Relaxed point defects in Cu2BeGeS4 (I-4)

Each is one defect in a periodic cell, named by the atoms that it adds and removes. Nearby atoms may have rearranged, and its site needn't be the most stable one. Unless it was free, the lattice is the bulk crystal's, which may come from another functional.

One S vacancy (Be6Cu12Ge6S23, charge +2), relaxed in r2SCAN+rVV10:
47
Lattice="2.5952 -7.7856 -5.0323 2.5952 7.7856 -5.0323 7.7856 -2.5952 5.0323" pbc="T T T"
Cu 5.186 0.018 -10.048
Cu 5.17 -2.667 -7.566
Cu 5.176 2.571 -7.548
S 6.455 -1.294 -6.257
S 3.94 -3.978 -6.219
S 3.944 1.198 -6.234
Be 4.922 -0.35 -5.331
Be 5.187 -5.185 -5.035
Cu 2.618 -2.556 -5.041
Cu 7.792 -2.593 -4.963
Cu 2.626 2.63 -5.043
Be 5.142 5.202 -4.989
S 3.965 -6.425 -3.831
S 6.402 -3.961 -3.816
S 11.621 -3.964 -3.841
S 3.952 -1.206 -3.773
S 9.193 -1.231 -3.85
S 4.008 3.906 -3.801
Ge 5.383 2.454 -2.619
Ge 5.182 -7.782 -2.532
Cu 7.756 -5.237 -2.497
Ge 5.179 -2.615 -2.501
Ge 10.367 -2.631 -2.54
Cu 2.568 0.069 -2.474
Cu 7.754 5.191 -2.467
Cu 8.026 -0.195 -2.275
S 9.037 -8.991 -1.208
S 6.517 -6.603 -1.158
S 3.794 -3.824 -1.178
S 9.002 -3.813 -1.211
S 1.357 -1.35 -1.191
S 6.495 -1.338 -1.189
S 3.852 1.422 -1.219
S 9.029 1.433 -1.221
S 6.517 3.849 -1.168
Cu 5.441 -4.948 -0.224
Be 7.83 -7.777 -0.006
Be 7.78 -2.552 -0.004
Cu 5.124 0.033 0.005
Be 7.752 2.636 0.002
S 9.031 -6.527 1.19
S 6.583 -3.775 1.24
S 3.806 -1.354 1.208
S 9.009 -1.322 1.179
S 6.56 1.361 1.191
Ge 7.82 -5.16 2.508
Ge 7.775 0.016 2.501

One S vacancy (Be6Cu12Ge6S23, charge -2), loosely relaxed in r2SCAN+rVV10:
47
Lattice="2.5952 -7.7856 -5.0323 2.5952 7.7856 -5.0323 7.7856 -2.5952 5.0323" pbc="T T T"
Cu 5.104 -2.663 -7.626
Ge 7.721 -0.012 -7.583
Cu 5.182 2.553 -7.537
S 6.396 -1.312 -6.328
S 3.907 -3.982 -6.225
S 4.488 1.442 -5.709
Be 5.119 -0.275 -5.19
Be 5.181 -5.231 -5.101
Cu 7.715 -2.715 -5.142
Be 10.247 -0.004 -5.056
Cu 12.918 -2.63 -5.016
Be 5.148 5.165 -4.97
Cu 2.69 2.599 -4.921
S 8.902 -1.16 -4.068
S 3.936 -6.434 -3.872
S 6.364 -3.971 -3.867
S 11.536 -3.953 -3.828
S 3.968 -1.251 -3.806
S 4.093 3.946 -3.706
Ge 5.524 2.266 -2.746
Cu 7.786 -5.129 -2.519
Ge 5.216 -2.594 -2.525
Ge 10.447 -2.234 -2.454
Cu 2.576 0.033 -2.489
Ge 10.381 2.565 -2.488
Cu 7.975 -0.1 -2.375
Cu 7.717 5.195 -2.448
S 6.509 -6.556 -1.277
S 8.984 -8.985 -1.176
S 3.84 -3.774 -1.204
S 8.998 -3.786 -1.181
S 1.358 -1.396 -1.196
S 6.545 -1.345 -1.197
S 3.85 1.419 -1.245
S 6.528 3.745 -1.202
S 9.06 1.353 -1.14
Cu 5.441 -4.962 -0.237
Cu 10.324 -5.197 0.013
Be 7.79 -2.632 -0.006
Cu 5.154 0.031 -0.023
Be 7.785 2.649 0.005
S 8.952 -6.607 1.217
S 3.808 -1.335 1.198
S 8.979 -1.342 1.196
S 6.546 1.363 1.191
S 6.553 -3.808 1.272
Ge 7.74 0.001 2.515

One S vacancy (Be6Cu12Ge6S23, charge +1, atomic moments summing to 0.8 μB), relaxed in r2SCAN+rVV10:
47
Lattice="2.5952 -7.7856 -5.0323 2.5952 7.7856 -5.0323 7.7856 -2.5952 5.0323" pbc="T T T"
Cu 5.211 -2.648 -7.574
Cu 5.181 2.58 -7.54
S 3.945 -3.96 -6.228
S 6.463 -1.272 -6.24
S 3.927 1.204 -6.231
Be 4.922 -0.335 -5.334
Be 5.204 -5.195 -5.073
Cu 7.804 -2.633 -5.006
Cu 12.964 -2.583 -5.012
Cu 2.626 2.641 -5.005
Be 5.143 5.193 -4.988
S 9.161 -1.235 -3.857
S 3.965 -6.412 -3.84
S 6.401 -3.963 -3.828
S 11.608 -3.959 -3.821
S 3.948 -1.21 -3.786
S 4.042 3.901 -3.79
Ge 5.457 2.347 -2.709
Ge 5.174 -7.776 -2.546
Cu 7.745 -5.222 -2.482
Ge 5.187 -2.612 -2.515
Ge 10.353 -2.618 -2.541
Cu 2.57 0.076 -2.471
Cu 7.743 5.193 -2.454
Cu 8.026 -0.18 -2.275
S 9.03 -8.985 -1.196
S 6.508 -6.606 -1.157
S 3.805 -3.813 -1.18
S 8.994 -3.8 -1.199
S 1.358 -1.354 -1.188
S 6.5 -1.338 -1.189
S 3.865 1.432 -1.23
S 9.033 1.429 -1.194
S 6.519 3.796 -1.195
Cu 5.438 -4.953 -0.211
Be 7.811 -7.781 0.003
Cu 10.382 -5.161 -0.006
Be 7.773 -2.549 0.006
Cu 5.133 0.043 0.007
Be 7.749 2.641 0
S 9.011 -6.53 1.203
S 3.805 -1.349 1.209
S 8.995 -1.318 1.193
S 6.553 1.372 1.204
S 6.579 -3.772 1.251
Ge 7.809 -5.161 2.523
Ge 7.771 0.026 2.514

One Be vacancy (Be5Cu12Ge6S24, charge -2), relaxed in r2SCAN+rVV10:
47
Lattice="2.5952 -7.7856 -5.0323 2.5952 7.7856 -5.0323 7.7856 -2.5952 5.0323" pbc="T T T"
Cu 5.191 0.005 -10.038
Cu 5.235 -2.556 -7.532
Ge 7.773 -0.076 -7.534
Cu 5.153 2.541 -7.533
S 3.957 -3.959 -6.238
S 6.412 -1.148 -6.231
S 3.935 1.188 -6.207
Cu 7.724 -2.562 -5.086
Cu 2.613 2.594 -5.06
Be 5.203 -5.194 -5.043
Cu 2.616 -2.576 -4.983
Be 10.345 0.009 -5.042
Cu 7.786 2.553 -4.957
Be 5.2 5.155 -5.036
S 9.125 -1.233 -3.865
S 4.009 -6.441 -3.837
S 6.389 -3.946 -3.833
S 11.57 -3.924 -3.815
S 4.013 -1.245 -3.837
S 6.359 1.225 -3.845
S 3.986 3.949 -3.819
Cu 7.791 -5.183 -2.536
Ge 5.112 -2.594 -2.536
Ge 10.388 -2.501 -2.491
Cu 2.624 -0.039 -2.535
Cu 7.761 0.045 -2.531
Ge 5.267 2.578 -2.547
Ge 10.389 2.582 -2.509
Cu 7.782 5.183 -2.516
S 9.023 -8.996 -1.198
S 6.548 -6.571 -1.228
S 3.834 -3.869 -1.178
S 9.034 -3.809 -1.216
S 1.356 -1.387 -1.188
S 6.55 -1.41 -1.222
S 3.846 1.401 -1.22
S 9.017 1.395 -1.185
S 6.54 3.842 -1.165
Be 7.788 -2.61 -0.027
Cu 5.215 0.009 -0.039
Be 7.789 2.631 0.003
S 8.997 -6.555 1.19
S 6.587 -3.841 1.204
S 3.842 -1.359 1.153
S 9 -1.362 1.196
S 6.587 1.349 1.188
Ge 7.805 -0.002 2.518

One Be vacancy (Be5Cu12Ge6S24, charge -1, atomic moments summing to 0.9 μB), relaxed in r2SCAN+rVV10:
47
Lattice="2.5952 -7.7856 -5.0323 2.5952 7.7856 -5.0323 7.7856 -2.5952 5.0323" pbc="T T T"
Cu 5.191 0.007 -10.044
Cu 5.222 -2.562 -7.542
Ge 7.779 -0.066 -7.539
Cu 5.149 2.55 -7.545
S 3.953 -3.961 -6.231
S 6.414 -1.176 -6.244
S 3.943 1.21 -6.216
Cu 7.731 -2.567 -5.075
Cu 2.614 2.595 -5.052
Be 5.206 -5.197 -5.038
Cu 2.611 -2.583 -4.974
Be 10.352 0.005 -5.041
Cu 7.771 2.551 -4.97
Be 5.201 5.164 -5.029
S 4.021 -1.242 -3.851
S 9.13 -1.23 -3.857
S 4.003 -6.439 -3.835
S 6.393 -3.944 -3.828
S 11.574 -3.924 -3.823
S 6.351 1.235 -3.847
S 3.987 3.948 -3.817
Cu 7.791 -5.181 -2.532
Ge 5.115 -2.586 -2.533
Ge 10.388 -2.521 -2.489
Cu 2.63 -0.047 -2.546
Cu 7.749 0.047 -2.543
Ge 5.26 2.575 -2.529
Ge 10.393 2.59 -2.503
S 9.026 -8.996 -1.202
S 6.545 -6.568 -1.223
S 3.833 -3.861 -1.178
S 9.037 -3.812 -1.209
S 1.361 -1.38 -1.186
S 6.554 -1.407 -1.22
S 3.843 1.393 -1.218
S 9.014 1.387 -1.191
S 6.547 3.848 -1.171
Be 7.79 -2.611 -0.016
Cu 5.215 0.002 -0.042
Be 7.784 2.625 0.011
S 8.995 -6.552 1.193
S 6.583 -3.848 1.201
S 3.844 -1.355 1.158
S 9.002 -1.362 1.201
S 6.582 1.348 1.188
Cu 5.194 -2.603 2.507
Ge 7.801 0.002 2.52

One Ge vacancy (Be6Cu12Ge5S24, charge -4), loosely relaxed in r2SCAN+rVV10:
47
Lattice="2.5952 -7.7856 -5.0323 2.5952 7.7856 -5.0323 7.7856 -2.5952 5.0323" pbc="T T T"
Cu 5.294 -2.692 -7.593
Ge 7.789 -0.058 -7.542
Cu 5.155 2.613 -7.497
S 3.964 -3.987 -6.215
S 6.453 -1.278 -6.236
S 3.948 1.192 -6.19
Be 5.212 -5.331 -5.075
Cu 7.865 -2.683 -5.072
Cu 2.613 -2.589 -5.032
Cu 12.963 -2.605 -5.013
Be 5.338 0.018 -4.989
Be 10.366 -0.01 -5.041
Cu 7.71 2.542 -4.98
Cu 2.645 2.674 -5.023
Be 5.052 5.183 -4.992
S 4.063 3.921 -3.853
S 3.937 -6.443 -3.766
S 6.374 -3.954 -3.848
S 11.644 -3.995 -3.784
S 3.994 -1.231 -3.844
S 9.165 -1.236 -3.822
S 6.319 1.256 -3.818
Cu 7.701 0.037 -2.584
Cu 7.791 -5.189 -2.547
Ge 5.176 -2.603 -2.512
Ge 10.431 -2.582 -2.544
Cu 2.666 0.095 -2.489
Ge 10.333 2.609 -2.495
Cu 7.732 5.114 -2.44
S 1.35 -1.321 -1.276
S 9.025 -9.002 -1.212
S 6.549 -6.573 -1.213
S 3.817 -3.781 -1.171
S 9.028 -3.794 -1.219
S 6.532 -1.365 -1.191
S 8.993 1.371 -1.223
S 3.85 1.468 -1.211
S 6.53 3.708 -1.219
Be 7.767 2.703 -0.067
Be 7.771 -2.578 -0.014
Cu 5.126 0.078 -0.018
S 8.983 -6.531 1.197
S 6.56 -3.836 1.167
S 3.817 -1.369 1.196
S 9.004 -1.334 1.167
S 6.599 1.357 1.18
Ge 7.804 0.019 2.508

One Ge vacancy (Be6Cu12Ge5S24, charge -3, atomic moments summing to 0.8 μB), relaxed in r2SCAN+rVV10:
47
Lattice="2.5952 -7.7856 -5.0323 2.5952 7.7856 -5.0323 7.7856 -2.5952 5.0323" pbc="T T T"
Cu 5.301 -2.719 -7.601
Ge 7.789 -0.044 -7.546
Cu 5.163 2.605 -7.51
S 3.962 -3.988 -6.213
S 6.452 -1.273 -6.234
S 3.938 1.201 -6.202
Be 5.226 -5.316 -5.075
Cu 7.874 -2.678 -5.08
Cu 2.608 -2.595 -5.028
Cu 12.961 -2.599 -5.014
Be 5.301 0.02 -5.002
Be 10.364 -0.009 -5.037
Cu 7.719 2.542 -4.998
Cu 2.633 2.676 -5.01
Be 5.099 5.182 -5.001
S 6.384 -3.95 -3.85
S 4.066 3.908 -3.87
S 3.949 -6.439 -3.78
S 11.651 -3.988 -3.778
S 3.984 -1.228 -3.842
S 9.151 -1.237 -3.816
S 6.331 1.261 -3.839
Cu 7.709 0.064 -2.578
Cu 7.791 -5.19 -2.546
Ge 5.183 -2.597 -2.524
Ge 10.414 -2.592 -2.531
Cu 2.65 0.093 -2.473
Ge 10.346 2.612 -2.497
Cu 7.704 5.116 -2.443
S 9.017 -9.005 -1.208
S 6.55 -6.569 -1.212
S 3.828 -3.785 -1.189
S 9.023 -3.8 -1.209
S 6.535 -1.365 -1.195
S 1.356 -1.331 -1.248
S 8.999 1.38 -1.208
S 3.858 1.461 -1.222
S 6.527 3.697 -1.215
Be 7.764 -2.583 -0.007
Cu 5.131 0.072 -0.036
Be 7.763 2.697 -0.042
S 8.982 -6.534 1.201
S 6.554 -3.836 1.183
S 3.823 -1.356 1.193
S 8.998 -1.342 1.178
S 6.594 1.353 1.184
Ge 7.793 0.017 2.515

One interstitial S atom (Be6Cu12Ge6S25, charge -2), loosely relaxed in r2SCAN+rVV10:
49
Lattice="2.5952 -7.7856 -5.0323 2.5952 7.7856 -5.0323 7.7856 -2.5952 5.0323" pbc="T T T"
Cu 5.244 -0.091 -9.937
Cu 5.2 -2.666 -7.574
Ge 7.821 -0.033 -7.542
S 4.088 1.184 -6.362
S 6.452 -1.259 -6.25
S 4.165 -3.916 -6.023
Cu 2.747 2.564 -5.214
Be 5.24 0.001 -5.068
Be 5.319 -5.159 -4.973
Cu 7.81 -2.627 -5.047
Cu 2.695 -2.544 -4.924
Be 10.345 -0.162 -4.946
S 6.428 1.276 -3.862
S 3.985 3.963 -3.936
S 4.066 -6.453 -3.842
S 11.553 -4.056 -3.844
S 4.059 -1.178 -3.785
S 6.555 -4.008 -3.718
S 9.117 -1.293 -3.733
Cu 2.673 -5.139 -2.613
Ge 5.29 -2.587 -2.563
Ge 5.171 2.644 -2.57
Ge 10.423 -2.659 -2.519
Cu 2.591 -0.09 -2.497
Cu 7.76 0.035 -2.496
Cu 7.914 -5.391 -2.361
Ge 9.802 -7.068 -1.815
S 3.724 1.461 -1.352
S 6.569 3.994 -1.431
S 9.098 -3.866 -1.202
S 3.885 -3.792 -1.247
S 1.365 -1.395 -1.19
S 6.575 -1.392 -1.183
S 9.016 1.421 -1.21
S 6.522 -6.651 -1.108
S 9.009 -9.138 -0.997
Cu 5.016 -0.008 -0.268
Be 7.643 2.728 -0.16
Cu 5.229 -5.132 0.011
Be 2.639 -2.59 -0.042
Be 7.955 -2.598 -0.039
S 6.147 1.727 0.712
S 9.29 -1.531 1.029
S 6.663 -3.791 1.148
S 3.852 -1.311 1.128
S 7.759 0.108 1.132
S 8.976 -6.54 1.182
Cu 5.346 -2.447 2.401
Ge 7.783 -5.186 2.507

One interstitial S atom (Be6Cu12Ge6S25, charge -1, atomic moments summing to 0.8 μB), loosely relaxed in r2SCAN+rVV10:
49
Lattice="2.5952 -7.7856 -5.0323 2.5952 7.7856 -5.0323 7.7856 -2.5952 5.0323" pbc="T T T"
Cu 5.22 -0.062 -9.965
Cu 5.196 -2.62 -7.571
S 4.083 1.17 -6.355
S 6.466 -1.255 -6.235
S 4.126 -3.927 -6.078
Cu 2.763 2.572 -5.216
Be 5.233 -0.014 -5.062
Be 5.284 -5.175 -4.957
Cu 2.652 -2.615 -4.961
Cu 7.806 -2.642 -5.025
Be 10.315 -0.113 -4.902
S 11.552 -4.03 -3.862
S 6.414 1.273 -3.856
S 3.974 3.979 -3.927
S 4.037 -6.443 -3.832
S 4.045 -1.233 -3.812
S 6.534 -4.028 -3.714
S 9.098 -1.28 -3.725
Cu 2.674 -5.134 -2.563
Ge 5.185 2.669 -2.581
Ge 5.22 -7.804 -2.508
Ge 5.278 -2.605 -2.547
Ge 10.417 -2.642 -2.528
Cu 2.655 -0.087 -2.487
Cu 7.751 0.059 -2.473
Cu 8 -5.472 -2.377
Ge 9.859 -7.126 -1.901
S 6.578 4.002 -1.415
S 3.73 1.494 -1.349
S 9.097 -3.876 -1.224
S 3.881 -3.782 -1.217
S 1.367 -1.366 -1.192
S 6.572 -1.399 -1.191
S 9.036 1.436 -1.21
S 6.532 -6.631 -1.111
S 8.998 -9.052 -0.986
Cu 5.006 -0.008 -0.292
Be 7.667 2.73 -0.168
Cu 5.224 -5.143 0.021
Be 2.626 -2.574 -0.032
Be 7.942 -2.626 -0.047
S 6.162 1.692 0.696
S 9.323 -1.574 1.01
S 3.843 -1.293 1.133
S 7.816 0.004 1.111
S 8.971 -6.543 1.226
S 6.645 -3.776 1.16
Cu 5.339 -2.408 2.425
Ge 7.782 -5.152 2.512

One interstitial Cu atom (Be6Cu13Ge6S24, charge +1), relaxed in r2SCAN+rVV10:
49
Lattice="2.5952 -7.7856 -5.0323 2.5952 7.7856 -5.0323 7.7856 -2.5952 5.0323" pbc="T T T"
Cu 5.201 -2.61 -7.57
Cu 5.178 2.586 -7.563
Ge 7.675 -0.009 -7.55
S 4.006 -3.965 -6.212
S 6.411 -1.26 -6.216
S 3.961 1.204 -6.245
Cu 2.615 2.596 -5.059
Be 5.156 5.12 -5.119
Be 5.231 -5.206 -5.042
Cu 2.636 -2.601 -5.026
Cu 7.808 -2.607 -5.029
Be 5.185 -0.012 -5.045
Be 10.389 -0.007 -4.991
Cu 7.721 2.678 -4.961
Cu 2.662 7.688 -5.001
S 3.957 -6.422 -3.865
S 11.605 -3.969 -3.852
S 3.984 3.933 -3.852
S 6.439 -3.978 -3.84
S 4.006 -1.258 -3.836
S 9.184 -1.262 -3.836
S 6.411 1.222 -3.845
Cu 7.756 -7.793 -2.616
Cu 7.8 -5.225 -2.518
Ge 5.222 -2.615 -2.535
Ge 10.397 -2.619 -2.523
Cu 2.634 -0.013 -2.537
Cu 7.793 -0.016 -2.532
Ge 5.21 2.588 -2.537
S 9.107 -9.012 -1.173
S 3.84 -3.827 -1.243
S 9.051 -3.847 -1.209
S 1.379 -1.399 -1.247
S 6.579 -1.407 -1.216
S 3.858 1.372 -1.216
S 9.038 1.368 -1.231
S 6.555 3.824 -1.222
S 6.475 -6.565 -1.141
Cu 5.23 -0.014 -0.064
Be 7.83 2.628 -0.084
Be 7.812 -2.626 -0.032
S 3.732 -1.361 1.149
S 9.019 -6.541 1.176
S 6.588 -3.826 1.185
S 9.055 -1.391 1.158
S 6.674 1.34 1.18
Ge 7.794 -5.203 2.489
Cu 5.199 -2.586 2.494
Ge 7.939 -0.023 2.509

One interstitial Be atom (Be7Cu12Ge6S24, charge +1, atomic moments summing to 0.8 μB), loosely relaxed in r2SCAN+rVV10:
49
Lattice="2.5952 -7.7856 -5.0323 2.5952 7.7856 -5.0323 7.7856 -2.5952 5.0323" pbc="T T T"
Cu 5.231 -2.562 -7.653
Ge 7.432 0.093 -7.539
S 4.023 -3.885 -6.278
S 4.001 1.182 -6.238
S 6.344 -1.367 -6.119
Be 5.2 -5.149 -5.086
Cu 2.661 2.602 -5.073
Cu 2.638 -2.606 -5.019
Cu 7.819 -2.642 -4.998
Be 5.166 -0.088 -5.012
Cu 7.807 2.583 -4.991
Be 10.417 0.018 -4.933
S 3.788 -6.286 -4.1
S 11.568 -3.969 -3.885
S 6.422 1.193 -3.871
S 4.035 3.95 -3.87
S 6.441 -4.014 -3.808
S 3.977 -1.279 -3.776
S 9.191 -1.263 -3.835
Be 7.694 -7.802 -2.615
Ge 5.231 2.57 -2.561
Cu 7.775 5.135 -2.571
Cu 2.608 -5.202 -2.513
Cu 7.873 -5.206 -2.5
Ge 5.229 -2.638 -2.514
Ge 10.413 -2.599 -2.517
Cu 2.638 -0.001 -2.49
Cu 7.787 -0.024 -2.53
S 8.99 -8.925 -1.324
S 6.653 -6.629 -1.21
S 3.882 -3.863 -1.207
S 9.078 -3.814 -1.19
S 1.388 -1.397 -1.213
S 6.565 -1.397 -1.196
S 3.87 1.399 -1.209
S 9.034 1.352 -1.221
S 6.552 3.798 -1.22
Be 2.643 -2.638 -0.064
Be 7.803 2.598 -0.09
Be 7.815 -2.61 -0.022
Cu 5.189 -0.014 0.006
Cu 10.366 5.093 -0.034
S 9.038 -6.527 1.219
S 6.612 -3.851 1.181
S 9.094 -1.387 1.157
S 3.775 -1.293 1.249
S 6.621 1.272 1.229
Ge 7.805 -5.202 2.516
Ge 7.997 -0.017 2.51

One interstitial Ge atom (Be6Cu12Ge7S24, charge +2), loosely relaxed in r2SCAN+rVV10:
49
Lattice="2.5952 -7.7856 -5.0323 2.5952 7.7856 -5.0323 7.7856 -2.5952 5.0323" pbc="T T T"
Cu 4.639 -2.133 -7.042
S 4.09 1.163 -6.36
S 6.492 -1.24 -6.235
S 3.87 -4.039 -6.107
Be 5.24 -5.21 -5.002
Cu 7.823 -2.598 -5.022
Cu 2.611 -2.513 -5.039
Be 5.285 -0.013 -5.045
Cu 2.901 2.012 -4.759
S 4.236 3.778 -4.028
S 3.993 -6.429 -3.859
S 6.438 -3.941 -3.863
S 11.516 -3.798 -3.898
S 4.018 -1.199 -3.866
S 9.133 -1.181 -3.856
S 6.493 1.229 -3.841
Ge 5.2 -7.79 -2.565
Cu 2.628 -5.122 -2.6
Ge 5.234 -2.575 -2.568
Cu 2.618 0 -2.556
Cu 7.79 -5.176 -2.536
Ge 10.297 -2.501 -2.515
Cu 7.828 0.02 -2.473
Ge 5.293 2.507 -2.466
S 6.544 -6.566 -1.252
S 3.879 -3.786 -1.283
S 8.967 -9.023 -1.194
S 9.011 -3.793 -1.222
S 1.352 -1.351 -1.226
S 6.547 -1.352 -1.223
S 3.83 1.374 -1.224
S 9.061 1.457 -1.237
S 6.542 3.868 -1.239
Be 2.683 -2.527 -0.153
Cu 5.182 -5.193 -0.074
Be 7.713 -2.633 -0.077
Be 7.712 2.66 -0.075
Be 7.764 -7.747 -0.029
Cu 0.026 0.047 -0.036
Cu 5.198 0.015 -0.018
S 9.003 -6.503 1.146
S 6.527 -3.836 1.144
S 8.909 -1.462 1.217
S 3.816 -1.35 1.154
S 6.542 1.379 1.178
Ge 9.705 1.406 1.227
Ge 7.813 -5.129 2.434
Cu 5.192 -2.577 2.462
Ge 7.679 -0.025 2.535

One interstitial Ge atom (Be6Cu12Ge7S24, charge +1, atomic moments summing to 0.7 μB), relaxed in r2SCAN+rVV10:
49
Lattice="2.5952 -7.7856 -5.0323 2.5952 7.7856 -5.0323 7.7856 -2.5952 5.0323" pbc="T T T"
Cu 4.712 -2.187 -7.072
S 4.09 1.155 -6.361
S 6.503 -1.218 -6.236
S 3.886 -3.938 -5.959
Be 5.25 -5.144 -4.99
Cu 7.839 -2.58 -5.038
Be 5.284 -0.005 -5.039
Cu 2.58 -2.447 -4.943
Cu 2.852 2.01 -4.792
S 4.23 3.733 -4.035
S 4.008 -6.421 -3.875
S 11.506 -3.795 -3.881
S 9.143 -1.157 -3.865
S 6.473 -3.918 -3.844
S 4.041 -1.162 -3.815
S 6.506 1.209 -3.829
Ge 5.208 -7.78 -2.577
Cu 2.628 -5.139 -2.607
Ge 5.244 -2.572 -2.564
Cu 7.785 -5.2 -2.543
Ge 10.294 -2.501 -2.528
Cu 2.595 -0.03 -2.51
Cu 7.836 0.006 -2.458
Ge 5.295 2.509 -2.478
S 6.548 -6.567 -1.251
S 3.875 -3.792 -1.285
S 9.025 -3.838 -1.26
S 6.552 3.892 -1.268
S 9.026 -8.954 -1.248
S 1.328 -1.371 -1.196
S 6.559 -1.376 -1.215
S 3.794 1.412 -1.242
S 9.027 1.451 -1.198
Be 7.798 -7.75 -0.055
Cu 5.174 -5.208 -0.069
Be 7.726 -2.706 -0.105
Be 2.661 -2.562 -0.133
Cu 5.161 0.007 -0.077
Be 7.665 2.673 -0.053
Cu 10.378 -10.312 -0.04
S 8.932 -1.62 1.144
S 3.806 -1.352 1.137
S 6.461 1.403 1.102
S 8.989 -6.496 1.173
S 6.513 -3.856 1.151
Ge 9.651 1.36 1.304
Ge 7.801 0.038 2.433
Ge 7.776 -5.147 2.469
Cu 5.226 -2.528 2.455

S in place of one Cu atom (Be6Cu11Ge6S25, charge +1), relaxed in r2SCAN+rVV10:
48
Lattice="2.5952 -7.7856 -5.0323 2.5952 7.7856 -5.0323 7.7856 -2.5952 5.0323" pbc="T T T"
Cu 5.156 -2.586 -7.636
S 3.977 -3.964 -6.252
S 6.415 -1.199 -6.332
S 3.96 1.206 -6.255
Be 5.316 -5.136 -5.083
Cu 7.786 -2.554 -5.13
Be 5.2 -0.024 -5.069
Cu 2.625 -2.61 -5.021
Cu 2.62 2.561 -5.032
Be 10.3 0.074 -4.947
S 12.397 -2.291 -4.642
S 6.489 -3.903 -3.864
S 4.019 -1.263 -3.855
S 6.414 1.221 -3.877
S 3.997 3.94 -3.877
S 4.185 -6.239 -3.756
S 11.38 -4.083 -3.828
S 9.106 -1.244 -3.849
Ge 5.184 2.558 -2.577
Ge 5.247 -7.762 -2.542
Cu 2.618 -5.162 -2.479
Cu 7.791 -5.187 -2.536
Ge 5.226 -2.612 -2.526
Ge 10.282 -2.556 -2.466
Cu 2.633 -0.051 -2.538
Cu 7.752 -0.004 -2.517
Cu 7.765 5.147 -2.519
S 8.857 -8.992 -1.164
S 6.563 -6.543 -1.185
S 3.904 -3.828 -1.184
S 9.007 -3.844 -1.166
S 1.44 -1.426 -1.212
S 6.561 -1.394 -1.194
S 9.05 1.333 -1.228
S 3.856 1.361 -1.235
S 6.515 3.764 -1.226
Be 7.695 2.45 -0.131
Cu 5.231 -5.179 0.047
Be 2.642 -2.617 -0.048
Be 7.766 -2.629 0.004
Cu 5.201 -0.007 -0.021
S 9.022 -6.556 1.201
S 3.843 -1.359 1.193
S 9.042 -1.413 1.175
S 6.568 1.286 1.236
S 6.605 -3.851 1.252
Ge 7.889 -0.046 2.482
Ge 7.86 -5.192 2.556

S in place of one Be atom (Be5Cu12Ge6S25, charge +2), loosely relaxed in r2SCAN+rVV10:
48
Lattice="2.5952 -7.7856 -5.0323 2.5952 7.7856 -5.0323 7.7856 -2.5952 5.0323" pbc="T T T"
Cu 5.212 -2.524 -7.567
Cu 5.187 2.558 -7.538
S 6.698 -1.291 -6.412
S 3.938 -3.977 -6.26
S 3.937 1.195 -6.263
S 4.522 -0.954 -5.521
Be 5.19 -5.157 -5.055
Cu 7.856 -2.637 -5.07
Cu 2.64 2.538 -5.043
Be 5.199 5.143 -5.029
Cu 7.788 2.47 -4.944
S 3.999 -6.417 -3.872
S 6.371 -3.87 -3.87
S 11.578 -3.903 -3.864
S 9.102 -1.186 -3.863
S 6.296 1.197 -3.882
S 3.973 3.936 -3.836
S 3.675 -1.28 -3.503
Ge 5.337 -7.714 -2.641
Cu 7.768 -5.097 -2.552
Ge 10.296 -2.557 -2.596
Cu 7.688 0.073 -2.55
Ge 5.242 2.576 -2.547
Ge 10.38 2.559 -2.505
Ge 5.194 -2.634 -2.422
Cu 2.425 0.125 -2.335
S 9.003 -9.003 -1.232
S 6.593 -6.522 -1.237
S 9.005 -3.779 -1.21
S 6.563 -1.362 -1.186
S 9.043 1.319 -1.192
S 3.859 1.431 -1.165
S 6.593 3.818 -1.234
S 3.863 -3.89 -1.146
S 1.316 -1.419 -1.141
Cu 10.363 -10.352 -0.022
Be 7.773 -7.79 -0.049
Cu 10.36 -5.19 0.014
Be 7.773 -2.597 0.012
Cu 5.247 0.027 -0.004
Be 7.807 2.59 -0.028
S 3.885 -1.367 1.111
S 9.003 -6.597 1.206
S 6.593 -3.889 1.191
S 8.959 -1.326 1.21
S 6.561 1.415 1.194
Cu 5.217 -2.613 2.444
Ge 7.739 0.031 2.5

S in place of one Be atom (Be5Cu12Ge6S25, charge -2), relaxed in r2SCAN+rVV10:
48
Lattice="2.5952 -7.7856 -5.0323 2.5952 7.7856 -5.0323 7.7856 -2.5952 5.0323" pbc="T T T"
Cu 5.19 -0.034 -10.032
Cu 5.218 -2.611 -7.551
Ge 7.811 -0.133 -7.546
S 3.717 1.973 -6.703
S 6.476 -1.249 -6.275
S 3.97 -4.005 -6.247
S 3.918 0.202 -5.544
Be 5.23 -5.239 -5.068
Cu 7.75 -2.612 -5.07
Be 10.319 -0.086 -5.015
Be 5.244 5.121 -5.031
Cu 7.842 2.455 -4.886
S 4.055 -6.496 -3.874
S 6.424 -4.021 -3.856
S 9.122 -1.349 -3.853
S 11.581 -3.944 -3.796
S 6.365 1.139 -3.841
S 4.042 3.935 -3.798
S 3.921 -1.469 -3.65
Cu 2.879 -5.001 -2.715
Cu 7.805 -0.022 -2.569
Ge 5.296 2.521 -2.553
Cu 7.739 -5.297 -2.547
Ge 5.235 -2.714 -2.46
Ge 10.364 2.573 -2.498
Cu 7.777 5.171 -2.509
Ge 10.417 -2.599 -2.364
Cu 2.608 -0.07 -2.447
S 9.042 -9.039 -1.191
S 6.543 -6.653 -1.208
S 8.924 -3.935 -1.231
S 1.352 -1.446 -1.154
S 6.619 -1.443 -1.208
S 3.878 1.36 -1.225
S 8.898 1.452 -1.209
S 6.525 3.826 -1.182
S 3.951 -3.91 -1.085
Cu 5.267 -0.026 -0.059
Cu 10.38 -5.239 -0.004
Be 7.823 -2.669 -0.017
Be 7.752 2.666 0.022
Cu 10.26 0.239 0.088
S 8.928 -6.519 1.118
S 3.883 -1.379 1.124
S 6.585 -3.843 1.227
S 9.056 -1.389 1.194
S 6.597 1.319 1.193
Ge 7.811 -0.049 2.505
